Relaxed structures from a DFT study of Ni(acac) adsorbed on Ni/Si-terminated NiSi(111)

They can include metastable forms and reference structures, such as a clean host or a free molecule. Learned potentials proposed many of the starting structures, and made any amorphous part.

A slab (C5H7Ni43O2Si48), relaxed in rev-vdW-DF2 with the first 51 atoms held:
105
Lattice="12.2077 0 0 -3.6401 9.4845 0 0 0 25" pbc="T T F"
Si 10.925 0.632 6
Si 5.643 3.794 6
Si 0.36 6.955 6
Ni 10.224 2.833 6.214
Ni 4.942 5.995 6.214
Ni -0.341 9.156 6.214
Si 5.426 0.475 6.349
Si 0.144 3.637 6.349
Si 7.069 6.798 6.349
Si 1.746 1.488 6.425
Si 8.671 4.65 6.425
Si 3.389 7.811 6.425
Ni 3.874 2.291 6.56
Ni -1.409 5.453 6.56
Ni 5.516 8.614 6.56
Si 8.455 1.331 6.774
Si 3.172 4.492 6.774
Si -2.11 7.654 6.774
Ni 6.365 2.25 7.511
Ni 1.083 5.412 7.511
Ni 8.008 8.573 7.511
Ni -0.119 1.743 7.78
Ni 6.806 4.905 7.78
Ni 1.523 8.066 7.78
Si 9.998 2.662 8.517
Si 4.716 5.824 8.517
Si -0.567 8.985 8.517
Ni 2.372 1.702 8.731
Ni 9.297 4.863 8.731
Ni 4.015 8.025 8.731
Si 6.102 0.357 8.942
Si 4.499 2.505 8.866
Si 0.82 3.518 8.942
Si -0.783 5.667 8.866
Si 7.745 6.68 8.942
Si 6.142 8.828 8.866
Ni 8.229 1.16 9.077
Ni 2.947 4.321 9.077
Ni -2.336 7.483 9.077
Si 0.603 0.2 9.291
Si 7.528 3.361 9.291
Si 2.246 6.522 9.291
Ni 10.721 1.119 10.028
Ni 5.438 4.28 10.028
Ni 0.156 7.441 10.028
Ni 4.236 0.612 10.296
Ni -1.046 3.773 10.296
Ni 5.879 6.934 10.296
Si 2.147 1.531 11.033
Si 9.072 4.692 11.033
Si 3.789 7.854 11.033
Ni 6.723 0.558 11.245
Ni 1.433 3.735 11.229
Ni 8.372 6.878 11.236
Si 8.866 1.347 11.434
Si 3.579 4.504 11.41
Si -0.111 5.554 11.447
Si -1.701 7.684 11.43
Si 5.18 2.366 11.486
Si 6.812 8.685 11.486
Ni 0.385 0.003 11.586
Ni 7.316 3.167 11.585
Ni 2.024 6.339 11.579
Si -0.305 2.216 11.727
Si 6.607 5.384 11.794
Si 1.311 8.555 11.799
Ni 4.49 6.292 12.537
Ni 9.773 3.134 12.604
Ni -0.804 9.477 12.6
Ni 3.303 2.614 12.818
Ni -1.979 5.754 12.836
Ni 4.928 8.926 12.86
Si 6.522 0.276 13.643
Si 1.279 3.503 13.576
Si 8.201 6.567 13.633
Ni 5.719 2.498 13.717
Ni 0.459 5.682 13.675
Ni 7.357 8.805 13.725
Ni -0.484 1.809 13.866
Si 7.851 3.177 13.945
Si 2.595 6.369 13.937
Si 9.52 1.208 14.029
Si 4.224 4.391 14.039
Ni 6.429 5.001 13.987
Si -1.041 7.506 14.031
Ni 1.149 8.185 13.984
Si -2.713 9.37 13.971
Si -1.062 4.069 14.244
Si 5.833 7.203 14.252
Si 4.158 0.936 14.386
Ni 2.027 1.684 14.78
O -1.323 4.163 15.922
O 1.017 2.321 16.33
H 8.423 3.949 16.841
H 8.566 9.136 16.889
C 10.5 3.452 16.979
C 0.193 1.755 17.109
C 11.171 2.375 17.515
H 1.555 0.167 17.585
C 0.474 0.362 17.592
C 9.234 3.965 17.59
H 9.374 5.02 17.875
H 10.661 1.89 18.348
H 8.931 3.386 18.469
H 0.051 0.176 18.588

A slab (C5H7Ni43O2Si48), relaxed in rev-vdW-DF2 with the first 51 atoms held:
105
Lattice="12.2077 0 0 -3.6401 9.4845 0 0 0 25" pbc="T T F"
Si 10.925 0.632 6
Si 5.643 3.794 6
Si 0.36 6.955 6
Ni 10.224 2.833 6.214
Ni 4.942 5.995 6.214
Ni -0.341 9.156 6.214
Si 5.426 0.475 6.349
Si 0.144 3.637 6.349
Si 7.069 6.798 6.349
Si 1.746 1.488 6.425
Si 8.671 4.65 6.425
Si 3.389 7.811 6.425
Ni 3.874 2.291 6.56
Ni -1.409 5.453 6.56
Ni 5.516 8.614 6.56
Si 8.455 1.331 6.774
Si 3.172 4.492 6.774
Si -2.11 7.654 6.774
Ni 6.365 2.25 7.511
Ni 1.083 5.412 7.511
Ni 8.008 8.573 7.511
Ni -0.119 1.743 7.78
Ni 6.806 4.905 7.78
Ni 1.523 8.066 7.78
Si 9.998 2.662 8.517
Si 4.716 5.824 8.517
Si -0.567 8.985 8.517
Ni 2.372 1.702 8.731
Ni 9.297 4.863 8.731
Ni 4.015 8.025 8.731
Si 6.102 0.357 8.942
Si 4.499 2.505 8.866
Si 0.82 3.518 8.942
Si -0.783 5.667 8.866
Si 7.745 6.68 8.942
Si 6.142 8.828 8.866
Ni 8.229 1.16 9.077
Ni 2.947 4.321 9.077
Ni -2.336 7.483 9.077
Si 0.603 0.2 9.291
Si 7.528 3.361 9.291
Si 2.246 6.522 9.291
Ni 10.721 1.119 10.028
Ni 5.438 4.28 10.028
Ni 0.156 7.441 10.028
Ni 4.236 0.612 10.296
Ni -1.046 3.773 10.296
Ni 5.879 6.934 10.296
Si 2.147 1.531 11.033
Si 9.072 4.692 11.033
Si 3.789 7.854 11.033
Ni 6.718 0.571 11.249
Ni 1.44 3.718 11.246
Ni 8.373 6.889 11.208
Si 8.864 1.35 11.41
Si 5.186 2.391 11.446
Si 3.579 4.513 11.41
Si -1.713 7.687 11.418
Si -0.121 5.54 11.453
Si 6.826 8.689 11.473
Ni 0.394 0.019 11.58
Ni 7.322 3.181 11.574
Ni 2.035 6.326 11.559
Si -0.328 2.229 11.796
Si 6.622 5.398 11.791
Si 1.339 8.542 11.761
Ni 9.774 3.143 12.542
Ni 4.501 6.302 12.535
Ni -0.884 9.408 12.729
Ni 3.31 2.616 12.813
Ni 4.94 8.939 12.835
Ni -1.986 5.78 12.851
Si 6.58 0.297 13.647
Ni 5.775 2.541 13.646
Si 1.264 3.523 13.637
Si 8.207 6.671 13.593
Ni 0.477 5.687 13.67
Ni 7.318 8.879 13.708
Si 7.898 3.25 13.944
Si 2.61 6.325 13.939
Ni 1.215 8.177 13.93
Si 9.483 1.252 14.04
Ni -0.547 1.926 13.999
Si 4.262 4.391 14.009
Ni 6.454 5.041 13.981
Si 0.82 0.05 14.113
Si -0.98 7.443 14.089
Si 4.232 0.973 14.193
Si -1.109 4.13 14.25
Si 5.835 7.231 14.252
Ni 1.987 1.813 14.811
O -2.315 9.234 15.735
O 3.853 1.126 15.872
C -1.496 8.043 15.913
H 8.951 6.794 16.199
C -0.213 8.352 16.62
C 4.15 0.007 16.653
C -2.307 7.026 16.705
H -1.743 6.087 16.826
H 6.226 0.483 16.869
H 0.169 7.538 17.243
C 5.357 0.228 17.501
H -2.54 7.431 17.703
H 1.957 8.825 18.099
H 5.191 1.084 18.173

A slab (C5H7Ni43O2Si48), relaxed in rev-vdW-DF2 with the first 51 atoms held:
105
Lattice="12.2077 0 0 -3.6401 9.4845 0 0 0 25" pbc="T T F"
Si 10.925 0.632 6
Si 5.643 3.794 6
Si 0.36 6.955 6
Ni 10.224 2.833 6.214
Ni 4.942 5.995 6.214
Ni -0.341 9.156 6.214
Si 5.426 0.475 6.349
Si 0.144 3.637 6.349
Si 7.069 6.798 6.349
Si 1.746 1.488 6.425
Si 8.671 4.65 6.425
Si 3.389 7.811 6.425
Ni 3.874 2.291 6.56
Ni -1.409 5.453 6.56
Ni 5.516 8.614 6.56
Si 8.455 1.331 6.774
Si 3.172 4.492 6.774
Si -2.11 7.654 6.774
Ni 6.365 2.25 7.511
Ni 1.083 5.412 7.511
Ni 8.008 8.573 7.511
Ni -0.119 1.743 7.78
Ni 6.806 4.905 7.78
Ni 1.523 8.066 7.78
Si 9.998 2.662 8.517
Si 4.716 5.824 8.517
Si -0.567 8.985 8.517
Ni 2.372 1.702 8.731
Ni 9.297 4.863 8.731
Ni 4.015 8.025 8.731
Si 6.102 0.357 8.942
Si 4.499 2.505 8.866
Si 0.82 3.518 8.942
Si -0.783 5.667 8.866
Si 7.745 6.68 8.942
Si 6.142 8.828 8.866
Ni 8.229 1.16 9.077
Ni 2.947 4.321 9.077
Ni -2.336 7.483 9.077
Si 0.603 0.2 9.291
Si 7.528 3.361 9.291
Si 2.246 6.522 9.291
Ni 10.721 1.119 10.028
Ni 5.438 4.28 10.028
Ni 0.156 7.441 10.028
Ni 4.236 0.612 10.296
Ni -1.046 3.773 10.296
Ni 5.879 6.934 10.296
Si 2.147 1.531 11.033
Si 9.072 4.692 11.033
Si 3.789 7.854 11.033
Ni 6.73 0.56 11.218
Ni 8.363 6.877 11.249
Ni 1.421 3.725 11.279
Si 8.87 1.349 11.429
Si 3.575 4.495 11.419
Si -0.1 5.551 11.42
Si -1.71 7.687 11.41
Si 5.171 2.362 11.506
Si 6.817 8.687 11.502
Ni 0.382 0.013 11.588
Ni 7.311 3.165 11.574
Ni 2.033 6.335 11.576
Si -0.329 2.22 11.771
Si 6.588 5.374 11.79
Si 1.334 8.557 11.789
Ni 4.483 6.298 12.536
Ni 9.748 3.144 12.612
Ni -0.795 9.464 12.564
Ni -1.975 5.766 12.772
Ni 3.276 2.613 12.868
Ni 4.918 8.93 12.857
Si 6.553 0.323 13.62
Ni 0.465 5.669 13.634
Si 8.171 6.532 13.62
Ni 5.705 2.539 13.739
Si 1.243 3.422 13.683
Ni 7.362 8.842 13.735
Si 0.946 0.12 13.941
Si 7.83 3.251 13.947
Si 2.584 6.36 13.942
Si 9.478 1.221 14.015
Ni -0.536 1.881 13.952
Si 4.191 4.408 14.037
Ni 6.387 5.038 13.993
Si -0.998 7.509 14.001
Ni 1.171 8.19 13.979
Si -1.115 4.148 14.24
Si 5.817 7.24 14.243
Si 4.19 0.908 14.269
Ni -2.868 7.705 15.163
O -1.662 4.544 15.806
H 10.785 1.975 16.611
O 9.025 6.748 16.742
C 10.26 4.019 16.985
C 10.966 2.76 17.367
H -0.154 2.939 17.373
C 8.69 5.894 17.605
C 9.349 4.638 17.813
H 6.596 6.117 17.866
H 10.652 2.4 18.354
C 7.509 6.237 18.476
H 9.094 4.107 18.729
H 7.559 7.292 18.779
H 7.425 5.591 19.358

A slab (C5H7Ni43O2Si48), relaxed in rev-vdW-DF2 with the first 51 atoms held:
105
Lattice="12.2077 0 0 -3.6401 9.4845 0 0 0 25" pbc="T T F"
Si 10.925 0.632 6
Si 5.643 3.794 6
Si 0.36 6.955 6
Ni 10.224 2.833 6.214
Ni 4.942 5.995 6.214
Ni -0.341 9.156 6.214
Si 5.426 0.475 6.349
Si 0.144 3.637 6.349
Si 7.069 6.798 6.349
Si 1.746 1.488 6.425
Si 8.671 4.65 6.425
Si 3.389 7.811 6.425
Ni 3.874 2.291 6.56
Ni -1.409 5.453 6.56
Ni 5.516 8.614 6.56
Si 8.455 1.331 6.774
Si 3.172 4.492 6.774
Si -2.11 7.654 6.774
Ni 6.365 2.25 7.511
Ni 1.083 5.412 7.511
Ni 8.008 8.573 7.511
Ni -0.119 1.743 7.78
Ni 6.806 4.905 7.78
Ni 1.523 8.066 7.78
Si 9.998 2.662 8.517
Si 4.716 5.824 8.517
Si -0.567 8.985 8.517
Ni 2.372 1.702 8.731
Ni 9.297 4.863 8.731
Ni 4.015 8.025 8.731
Si 6.102 0.357 8.942
Si 4.499 2.505 8.866
Si 0.82 3.518 8.942
Si -0.783 5.667 8.866
Si 7.745 6.68 8.942
Si 6.142 8.828 8.866
Ni 8.229 1.16 9.077
Ni 2.947 4.321 9.077
Ni -2.336 7.483 9.077
Si 0.603 0.2 9.291
Si 7.528 3.361 9.291
Si 2.246 6.522 9.291
Ni 10.721 1.119 10.028
Ni 5.438 4.28 10.028
Ni 0.156 7.441 10.028
Ni 4.236 0.612 10.296
Ni -1.046 3.773 10.296
Ni 5.879 6.934 10.296
Si 2.147 1.531 11.033
Si 9.072 4.692 11.033
Si 3.789 7.854 11.033
Ni 1.444 3.717 11.22
Ni 8.371 6.877 11.226
Ni 6.702 0.564 11.283
Si 8.855 1.344 11.428
Si 3.578 4.509 11.416
Si -1.695 7.675 11.43
Si 5.17 2.385 11.464
Si -0.115 5.525 11.491
Si 6.822 8.691 11.478
Ni 0.39 0.006 11.575
Ni 7.312 3.175 11.58
Ni 2.022 6.327 11.57
Si -0.312 2.228 11.793
Si 6.6 5.393 11.79
Si 1.303 8.528 11.759
Ni 4.477 6.302 12.549
Ni 9.771 3.139 12.556
Ni -0.807 9.473 12.613
Ni 3.278 2.625 12.839
Ni 4.933 8.918 12.833
Ni -2.002 5.776 12.858
Si 6.493 0.23 13.635
Si 1.269 3.451 13.626
Si 8.192 6.628 13.629
Ni 5.718 2.555 13.674
Ni 0.442 5.685 13.718
Ni 7.365 8.856 13.705
Si 0.914 0.077 13.935
Si 7.877 3.315 13.914
Si 2.573 6.384 13.927
Ni 1.116 8.177 13.942
Ni -0.508 1.883 13.989
Si 4.213 4.393 14.026
Ni 6.404 5.063 13.98
Si -1.084 7.55 14.022
Si 9.529 1.21 14.061
Si 4.165 0.978 14.27
Si -1.088 4.083 14.255
Si 5.834 7.256 14.251
Ni 7.632 1.46 15.162
O 3.675 1.116 15.906
H 3.897 7.835 16.484
O 6.504 0.907 16.582
H -2.057 9.193 16.768
C 3.649 0.25 16.924
C 2.485 9.299 17.103
C 3.517 8.262 17.433
C 1.108 9.056 17.405
C 2.293 0.084 17.524
H 1.917 1.072 17.838
H 4.378 8.731 17.933
H 3.121 7.44 18.042
H 0.901 8.266 18.128
H -1.337 8.891 18.386

A slab (C5H7Ni43O2Si48), relaxed in rev-vdW-DF2 with the first 51 atoms held:
105
Lattice="12.2077 0 0 -3.6401 9.4845 0 0 0 25" pbc="T T F"
Si 10.925 0.632 6
Si 5.643 3.794 6
Si 0.36 6.955 6
Ni 10.224 2.833 6.214
Ni 4.942 5.995 6.214
Ni -0.341 9.156 6.214
Si 5.426 0.475 6.349
Si 0.144 3.637 6.349
Si 7.069 6.798 6.349
Si 1.746 1.488 6.425
Si 8.671 4.65 6.425
Si 3.389 7.811 6.425
Ni 3.874 2.291 6.56
Ni -1.409 5.453 6.56
Ni 5.516 8.614 6.56
Si 8.455 1.331 6.774
Si 3.172 4.492 6.774
Si -2.11 7.654 6.774
Ni 6.365 2.25 7.511
Ni 1.083 5.412 7.511
Ni 8.008 8.573 7.511
Ni -0.119 1.743 7.78
Ni 6.806 4.905 7.78
Ni 1.523 8.066 7.78
Si 9.998 2.662 8.517
Si 4.716 5.824 8.517
Si -0.567 8.985 8.517
Ni 2.372 1.702 8.731
Ni 9.297 4.863 8.731
Ni 4.015 8.025 8.731
Si 6.102 0.357 8.942
Si 4.499 2.505 8.866
Si 0.82 3.518 8.942
Si -0.783 5.667 8.866
Si 7.745 6.68 8.942
Si 6.142 8.828 8.866
Ni 8.229 1.16 9.077
Ni 2.947 4.321 9.077
Ni -2.336 7.483 9.077
Si 0.603 0.2 9.291
Si 7.528 3.361 9.291
Si 2.246 6.522 9.291
Ni 10.721 1.119 10.028
Ni 5.438 4.28 10.028
Ni 0.156 7.441 10.028
Ni 4.236 0.612 10.296
Ni -1.046 3.773 10.296
Ni 5.879 6.934 10.296
Si 2.147 1.531 11.033
Si 9.072 4.692 11.033
Si 3.789 7.854 11.033
Ni 1.434 3.712 11.243
Ni 6.692 0.566 11.284
Ni 8.342 6.896 11.296
Si 3.578 4.495 11.426
Si -1.699 7.653 11.416
Si 6.809 8.719 11.395
Si 8.847 1.31 11.46
Si 5.179 2.38 11.468
Si -0.096 5.529 11.486
Ni 0.403 0.005 11.564
Ni 7.333 3.146 11.562
Ni 2.037 6.311 11.592
Si -0.326 2.223 11.814
Si 6.596 5.361 11.751
Si 1.345 8.523 11.78
Ni 9.767 3.124 12.504
Ni -0.753 9.45 12.511
Ni 4.46 6.28 12.613
Ni 3.289 2.581 12.847
Ni -1.972 5.762 12.82
Ni 4.932 8.891 12.807
Ni 7.533 8.653 13.541
Si 1.234 3.374 13.64
Ni 5.82 2.495 13.657
Si 8.192 6.412 13.664
Ni 0.432 5.625 13.751
Si 1.016 0.032 13.908
Si 7.893 3.422 13.902
Ni 6.338 5.017 13.91
Ni -0.5 1.75 14
Si 4.191 4.332 13.996
Si 2.564 6.378 13.97
Si -1.049 7.538 14.015
Ni 1.149 8.145 13.968
Si 6.724 0.173 14.067
Si 4.341 0.866 14.082
Si -1.139 4.04 14.247
Si 5.86 7.271 14.217
Si 9.668 0.671 14.292
Ni 9.567 2.708 15.17
O 8.863 0.744 15.822
O 5.657 7.342 15.883
C 7.461 0.328 15.961
H 6.833 2.373 16.362
C 4.489 7.393 16.594
C 3.679 8.476 16.602
C 6.757 1.375 16.814
H 4.262 5.271 16.812
H 5.689 1.129 16.92
H 2.768 8.37 17.196
C 4.27 6.18 17.439
H 7.212 1.402 17.819
H 3.329 6.24 17.999
H 5.105 6.068 18.149

A slab (C5H7Ni43O2Si48), relaxed in rev-vdW-DF2 with the first 51 atoms held:
105
Lattice="12.2077 0 0 -3.6401 9.4845 0 0 0 25" pbc="T T F"
Si 10.925 0.632 6
Si 5.643 3.794 6
Si 0.36 6.955 6
Ni 10.224 2.833 6.214
Ni 4.942 5.995 6.214
Ni -0.341 9.156 6.214
Si 5.426 0.475 6.349
Si 0.144 3.637 6.349
Si 7.069 6.798 6.349
Si 1.746 1.488 6.425
Si 8.671 4.65 6.425
Si 3.389 7.811 6.425
Ni 3.874 2.291 6.56
Ni -1.409 5.453 6.56
Ni 5.516 8.614 6.56
Si 8.455 1.331 6.774
Si 3.172 4.492 6.774
Si -2.11 7.654 6.774
Ni 6.365 2.25 7.511
Ni 1.083 5.412 7.511
Ni 8.008 8.573 7.511
Ni -0.119 1.743 7.78
Ni 6.806 4.905 7.78
Ni 1.523 8.066 7.78
Si 9.998 2.662 8.517
Si 4.716 5.824 8.517
Si -0.567 8.985 8.517
Ni 2.372 1.702 8.731
Ni 9.297 4.863 8.731
Ni 4.015 8.025 8.731
Si 6.102 0.357 8.942
Si 4.499 2.505 8.866
Si 0.82 3.518 8.942
Si -0.783 5.667 8.866
Si 7.745 6.68 8.942
Si 6.142 8.828 8.866
Ni 8.229 1.16 9.077
Ni 2.947 4.321 9.077
Ni -2.336 7.483 9.077
Si 0.603 0.2 9.291
Si 7.528 3.361 9.291
Si 2.246 6.522 9.291
Ni 10.721 1.119 10.028
Ni 5.438 4.28 10.028
Ni 0.156 7.441 10.028
Ni 4.236 0.612 10.296
Ni -1.046 3.773 10.296
Ni 5.879 6.934 10.296
Si 2.147 1.531 11.033
Si 9.072 4.692 11.033
Si 3.789 7.854 11.033
Ni 6.72 0.565 11.215
Ni 1.439 3.744 11.249
Ni 8.373 6.871 11.244
Si 8.845 1.356 11.397
Si 3.576 4.504 11.412
Si -1.696 7.652 11.432
Si 6.834 8.69 11.44
Si 5.189 2.376 11.495
Si -0.099 5.536 11.505
Ni 7.332 3.188 11.604
Ni 2.033 6.34 11.621
Ni -3.235 9.478 11.578
Si -0.262 2.223 11.721
Si 6.582 5.398 11.769
Si 1.321 8.547 11.8
Ni 4.464 6.292 12.525
Ni 9.791 3.103 12.552
Ni -0.772 9.451 12.556
Ni 3.3 2.612 12.843
Ni 4.961 8.938 12.773
Ni -2.014 5.721 12.882
Si 6.529 0.309 13.557
Si 8.144 6.559 13.622
Ni 5.824 2.594 13.704
Si 1.272 3.406 13.659
Ni 7.397 8.771 13.68
Ni 0.442 5.627 13.761
Si 9.646 1.146 13.912
Ni -0.376 1.758 13.858
Ni 6.29 5.128 13.943
Si 8.062 3.802 13.957
Si -1.028 7.509 14.021
Ni 1.136 8.219 14.01
Si -2.672 9.399 13.964
Si 4.159 4.395 14.05
Si 2.607 6.387 14.073
Si 4.241 0.984 14.229
Si -1.124 3.997 14.256
Si 5.735 7.302 14.282
Ni 3.731 8.197 14.942
H 7.653 1.637 15.267
C 8.721 1.748 15.554
C 8.934 3.27 15.696
O 10.314 3.704 15.731
O 4.613 9.131 16.512
C 8.941 0.702 16.569
H 7.162 3.593 16.896
C 8.224 3.88 16.893
H 8.284 4.978 16.852
H 10.986 0.524 17.024
C 10.056 0.8 17.559
H 8.686 3.547 17.837
H 10.198 1.825 17.924
H 9.907 0.095 18.384
